Relaxed structures: Fd-3m Si(100) on Pna21 LiB3O5(210)

6 cells of Si(100) on 1 of LiB3O5(210), with [001] along [001]; the film is strained by +3.4% and −4.8% in the plane and +0.9% along its normal. The learned potential PET-MAD placed the film on the substrate, for up to three pairs of terminations. DFT then relaxed up to 6 Å on each side of the interface, with the rest of the substrate held and the rest of the film rigid, and the same atoms of each slab alone.

The interface (B60H12Li20O100Si102), relaxed in r2SCAN+rVV10:
294
Lattice="5.168 0 0 0 16.8438 0 0 0 56" pbc="T T F"
O 3.426 4.439 6.809
O 3.612 12.521 6.909
O 3.729 10.163 7.207
B 3.021 11.357 7.276
B 4.296 5.191 7.36
O 4.196 6.616 7.523
Li 2.205 3.396 7.646
O 0.193 13.895 7.775
O 1.8 11.367 7.911
B 4.428 12.935 7.949
O 5.082 1.694 8.042
O 0.332 4.688 8.02
Li 0.549 16.655 8.004
B 4.987 7.312 8.345
B 3.617 9.381 8.304
O 3.767 16.631 8.323
B 3.923 1.159 8.373
O 2.139 14.933 8.396
B 1.214 5.454 8.731
O 4.648 8.595 8.748
B 1.195 14.037 8.714
O 2.824 1.942 8.859
O 1.006 6.825 8.885
B 1.694 10.603 9.046
O 4.312 12.275 9.144
O 2.526 9.473 9.153
B 2.829 15.93 9.169
Li 4.977 3.137 9.284
O 2.229 4.81 9.312
B 1.88 1.34 9.697
O 1.772 16.823 9.69
O 1.193 13.324 9.896
Li 2.338 7.727 10.116
O 0.891 10.914 10.074
B 0.207 12.279 10.135
O 3.556 15.333 10.329
O 1.12 2.1 10.55
B 2.856 5.01 10.587
O 3.618 6.305 10.601
O 3.818 3.918 10.812
Li 5.092 9.418 10.82
O 4.454 0.597 10.994
B 4.419 16.096 11.056
Li 2.527 13.986 11.29
O 0.163 7.608 11.529
O 4.805 12.433 11.474
B 0.321 1.435 11.595
O 1.818 5.117 11.608
B 4.416 6.551 11.672
O 3.807 10.304 11.937
O 0.155 15.417 11.885
B 3.802 3.242 11.979
O 2.232 8.499 11.968
B 3.802 11.661 11.98
O 4.816 2.445 12.435
B 1.218 7.702 12.425
B 1.218 16.127 12.423
O 1.223 0.64 12.466
O 2.729 12.377 12.5
B 1.827 4.379 12.73
O 4.386 5.855 12.821
B 2.857 9.536 12.785
O 2.729 3.32 12.86
O 2.232 15.325 12.872
Li 5.16 13.816 13.058
B 1.827 11.721 13.341
O 1.802 10.372 13.361
Li 2.576 1.51 13.634
O 1.223 7.041 13.61
O 1.026 4.643 13.801
B 0.273 5.919 13.834
O 3.61 8.908 13.896
O 1.026 12.504 14.119
B 2.857 15.493 14.181
O 3.61 16.768 14.214
Li 5.16 3.058 14.381
O 3.807 14.371 14.405
B 4.411 9.691 14.674
O 4.386 11.04 14.654
Li 2.576 7.596 14.957
O 4.816 6.086 15.143
O 0.145 1.248 15.155
B 0.273 11.876 15.23
O 1.802 15.557 15.194
B 4.411 0.189 15.285
O 3.807 3.928 15.549
O 0.145 9.035 15.515
O 2.232 2.123 15.58
B 3.802 5.285 15.592
B 3.802 13.71 15.59
B 1.218 1.326 16.036
B 1.218 9.751 16.035
O 4.816 12.913 16.047
O 2.729 6.001 16.112
O 1.223 11.107 16.078
B 1.827 14.847 16.342
B 2.857 3.16 16.397
O 4.386 16.323 16.433
O 2.232 8.95 16.484
O 2.729 13.788 16.472
Li 5.16 7.44 16.669
O 1.802 3.996 16.973
B 1.827 5.345 16.953
O 1.223 0.665 17.222
Li 2.576 11.977 17.246
O 1.026 15.111 17.413
B 0.273 16.387 17.446
O 3.61 2.532 17.508
O 1.026 6.128 17.731
B 2.857 9.117 17.793
O 3.61 10.393 17.825
O 3.807 7.995 18.016
Li 5.16 13.526 17.992
B 4.411 3.315 18.285
O 4.386 4.664 18.266
Li 2.576 1.22 18.569
B 0.273 5.5 18.842
O 1.802 9.181 18.806
O 0.145 11.716 18.767
O 4.816 16.554 18.755
B 4.411 10.657 18.897
O 0.145 2.659 19.127
B 3.802 7.334 19.202
O 2.232 12.591 19.192
O 3.807 14.396 19.161
B 3.802 15.753 19.204
O 4.795 6.525 19.643
B 1.217 3.384 19.655
O 1.226 4.737 19.692
B 1.196 11.812 19.665
O 2.726 16.458 19.69
B 1.802 8.485 19.964
O 4.318 9.967 20.038
B 2.87 13.636 20.016
O 2.238 2.591 20.114
O 2.73 7.455 20.114
Li 0.059 1.053 20.235
B 1.845 15.787 20.526
O 1.812 14.447 20.565
Li 2.629 5.619 20.916
O 1.143 11.165 20.867
O 0.963 8.784 21.019
B 0.167 10.021 21.056
O 3.649 13.034 21.158
O 1.066 16.569 21.298
B 2.957 2.75 21.381
O 3.724 4.025 21.399
O 3.91 1.625 21.545
Li 2.884 11.395 21.781
B 4.433 13.807 21.98
O 4.409 15.162 21.977
Li 0.104 7.339 22.12
O 4.541 10.214 22.314
B 4.598 4.221 22.432
O 0.28 5.333 22.43
O 1.964 2.81 22.461
B 0.39 15.993 22.457
B 4.028 1.031 22.768
B 3.582 9.427 22.928
O 0.083 13.174 22.915
O 3.652 8.085 23.011
O 2.413 6.087 23.061
O 5.031 0.239 23.209
O 1.34 15.192 23.288
B 1.308 5.343 23.39
O 4.685 3.335 23.456
O 2.462 10.113 23.473
O 2.935 1.002 23.636
B 2.049 2.049 23.559
B 1.047 13.913 23.643
O 1.282 8.058 23.662
B 2.587 7.341 23.757
Li 3.093 15.905 23.818
B 1.365 9.363 23.994
Li 0.344 11.705 24.069
O 1.772 13.107 24.498
O 1.175 4.708 24.558
B 0.279 3.595 24.652
O 1.398 2.325 24.757
O 0.425 9.983 24.78
Si 2.928 7.493 25.883
Si 4.271 14.951 25.924
Si 4.624 9.361 26.141
Si 2.538 13.285 26.075
Si 2.406 2.05 26.289
Si 4.27 3.615 26.298
Si 3.487 11.26 27.156
Si 3.364 16.817 27.194
Si 3.537 5.635 27.264
Si 1.133 8.303 27.351
Si 0.754 14.101 27.384
Si 0.774 2.849 27.72
Si 4.879 6.957 28.697
Si 2.223 9.888 28.668
Si 4.748 12.58 28.69
Si 2.073 15.524 28.701
Si 4.657 1.267 28.782
Si 2.163 4.369 28.792
Si 3.509 8.419 30.028
Si 3.427 14.048 30.032
Si 3.429 2.822 30.075
Si 0.88 11.214 30.091
Si 0.867 5.637 30.188
Si 0.842 16.837 30.161
Si 2.161 1.404 31.468
Si 4.745 4.211 31.468
Si 2.161 7.019 31.468
Si 4.745 9.826 31.468
Si 2.161 12.633 31.468
Si 4.745 15.441 31.468
Si 3.453 0 32.838
Si 0.869 2.808 32.838
Si 3.453 5.615 32.838
Si 0.869 8.422 32.838
Si 3.453 11.23 32.838
Si 0.869 14.037 32.838
Si 4.745 1.404 34.208
Si 2.161 4.211 34.208
Si 4.745 7.019 34.208
Si 2.161 9.826 34.208
Si 4.745 12.633 34.208
Si 2.161 15.441 34.208
Si 0.869 0 35.578
Si 3.453 2.808 35.578
Si 0.869 5.615 35.578
Si 3.453 8.422 35.578
Si 0.869 11.23 35.578
Si 3.453 14.037 35.578
Si 2.161 1.404 36.949
Si 4.745 4.211 36.949
Si 2.161 7.019 36.949
Si 4.745 9.826 36.949
Si 2.161 12.633 36.949
Si 4.745 15.441 36.949
Si 3.453 0 38.319
Si 0.869 2.808 38.319
Si 3.453 5.615 38.319
Si 0.869 8.422 38.319
Si 3.453 11.23 38.319
Si 0.869 14.037 38.319
Si 4.745 1.404 39.689
Si 2.161 4.211 39.689
Si 4.745 7.019 39.689
Si 2.161 9.826 39.689
Si 4.745 12.633 39.689
Si 2.161 15.441 39.689
Si 0.869 0 41.059
Si 3.453 2.808 41.059
Si 0.869 5.615 41.059
Si 3.453 8.422 41.059
Si 0.869 11.23 41.059
Si 3.453 14.037 41.059
Si 2.161 1.404 42.429
Si 4.745 4.211 42.429
Si 2.161 7.019 42.429
Si 4.745 9.826 42.429
Si 2.161 12.633 42.429
Si 4.745 15.441 42.429
Si 3.455 0.002 43.795
Si 0.871 2.809 43.795
Si 3.455 5.617 43.795
Si 0.871 8.424 43.795
Si 3.455 11.231 43.795
Si 0.871 14.039 43.795
Si 4.762 1.393 45.162
Si 2.178 4.2 45.162
Si 4.762 7.008 45.162
Si 2.178 9.815 45.162
Si 4.762 12.622 45.162
Si 2.178 15.43 45.162
Si 3.47 2.794 46.528
Si 0.886 5.601 46.528
Si 3.47 8.409 46.528
Si 0.886 11.216 46.528
Si 3.47 14.023 46.528
Si 0.886 16.831 46.528
Si 1.948 1.602 47.834
Si 4.532 4.409 47.834
Si 1.948 7.216 47.834
Si 4.532 10.024 47.834
Si 1.948 12.831 47.834
Si 4.532 15.638 47.834
H 0.848 2.559 48.092
H 3.432 5.367 48.092
H 0.848 8.174 48.092
H 3.432 10.981 48.092
H 0.848 13.789 48.092
H 3.432 16.596 48.092
H 2.42 1.243 49.193
H 5.004 4.051 49.193
H 2.42 6.858 49.193
H 5.004 9.665 49.193
H 2.42 12.472 49.193
H 5.004 15.28 49.193

The strained slab of Fd-3m Si(100) alone (H12Si102), relaxed in r2SCAN+rVV10:
114
Lattice="5.168 0 0 0 16.8438 0 0 0 38.4" pbc="T T F"
Si 2.494 1.968 7.524
Si 2.495 7.583 7.524
Si 2.494 13.198 7.524
Si 3.995 3.627 8.228
Si 3.997 9.242 8.228
Si 3.996 14.856 8.228
Si 3.38 0.182 8.878
Si 3.381 5.797 8.879
Si 3.381 11.412 8.878
Si 0.883 2.833 9.023
Si 0.884 8.447 9.023
Si 0.883 14.062 9.023
Si 2.161 4.289 10.338
Si 2.162 9.904 10.338
Si 2.161 15.518 10.338
Si 4.825 1.334 10.361
Si 4.825 6.949 10.361
Si 4.825 12.564 10.361
Si 3.506 2.823 11.68
Si 3.507 8.437 11.68
Si 3.507 14.051 11.68
Si 0.928 0.023 11.794
Si 0.928 5.638 11.794
Si 0.928 11.252 11.794
Si 2.209 1.431 13.107
Si 4.793 4.238 13.107
Si 2.209 7.045 13.107
Si 4.793 9.853 13.107
Si 2.209 12.66 13.107
Si 4.793 15.467 13.107
Si 3.501 0.027 14.478
Si 0.917 2.834 14.478
Si 3.501 5.642 14.478
Si 0.917 8.449 14.478
Si 3.501 11.256 14.478
Si 0.917 14.064 14.478
Si 4.793 1.431 15.848
Si 2.209 4.238 15.848
Si 4.793 7.045 15.848
Si 2.209 9.853 15.848
Si 4.793 12.66 15.848
Si 2.209 15.467 15.848
Si 0.917 0.027 17.218
Si 3.501 2.834 17.218
Si 0.917 5.642 17.218
Si 3.501 8.449 17.218
Si 0.917 11.256 17.218
Si 3.501 14.064 17.218
Si 2.209 1.431 18.588
Si 4.793 4.238 18.588
Si 2.209 7.045 18.588
Si 4.793 9.853 18.588
Si 2.209 12.66 18.588
Si 4.793 15.467 18.588
Si 3.501 0.027 19.959
Si 0.917 2.834 19.959
Si 3.501 5.642 19.959
Si 0.917 8.449 19.959
Si 3.501 11.256 19.959
Si 0.917 14.064 19.959
Si 4.793 1.431 21.329
Si 2.209 4.238 21.329
Si 4.793 7.045 21.329
Si 2.209 9.853 21.329
Si 4.793 12.66 21.329
Si 2.209 15.467 21.329
Si 0.917 0.027 22.699
Si 3.501 2.834 22.699
Si 0.917 5.642 22.699
Si 3.501 8.449 22.699
Si 0.917 11.256 22.699
Si 3.501 14.064 22.699
Si 2.209 1.431 24.069
Si 4.793 4.238 24.069
Si 2.209 7.045 24.069
Si 4.793 9.853 24.069
Si 2.209 12.66 24.069
Si 4.793 15.467 24.069
Si 3.502 0.029 25.434
Si 0.918 2.836 25.434
Si 3.502 5.643 25.434
Si 0.918 8.451 25.434
Si 3.502 11.258 25.434
Si 0.918 14.065 25.434
Si 4.809 1.42 26.802
Si 2.225 4.227 26.802
Si 4.809 7.034 26.802
Si 2.225 9.842 26.802
Si 4.809 12.649 26.802
Si 2.225 15.456 26.802
Si 0.934 0.013 28.167
Si 3.518 2.821 28.167
Si 0.934 5.628 28.167
Si 3.518 8.435 28.167
Si 0.934 11.243 28.167
Si 3.518 14.05 28.167
Si 1.996 1.628 29.473
Si 4.58 4.436 29.473
Si 1.996 7.243 29.473
Si 4.58 10.05 29.473
Si 1.996 12.858 29.473
Si 4.58 15.665 29.473
H 0.895 2.586 29.731
H 3.479 5.393 29.731
H 0.895 8.201 29.731
H 3.479 11.008 29.731
H 0.895 13.815 29.731
H 3.479 16.623 29.731
H 2.468 1.27 30.833
H 5.052 4.077 30.833
H 2.468 6.885 30.833
H 5.052 9.692 30.833
H 2.468 12.499 30.833
H 5.052 15.306 30.833
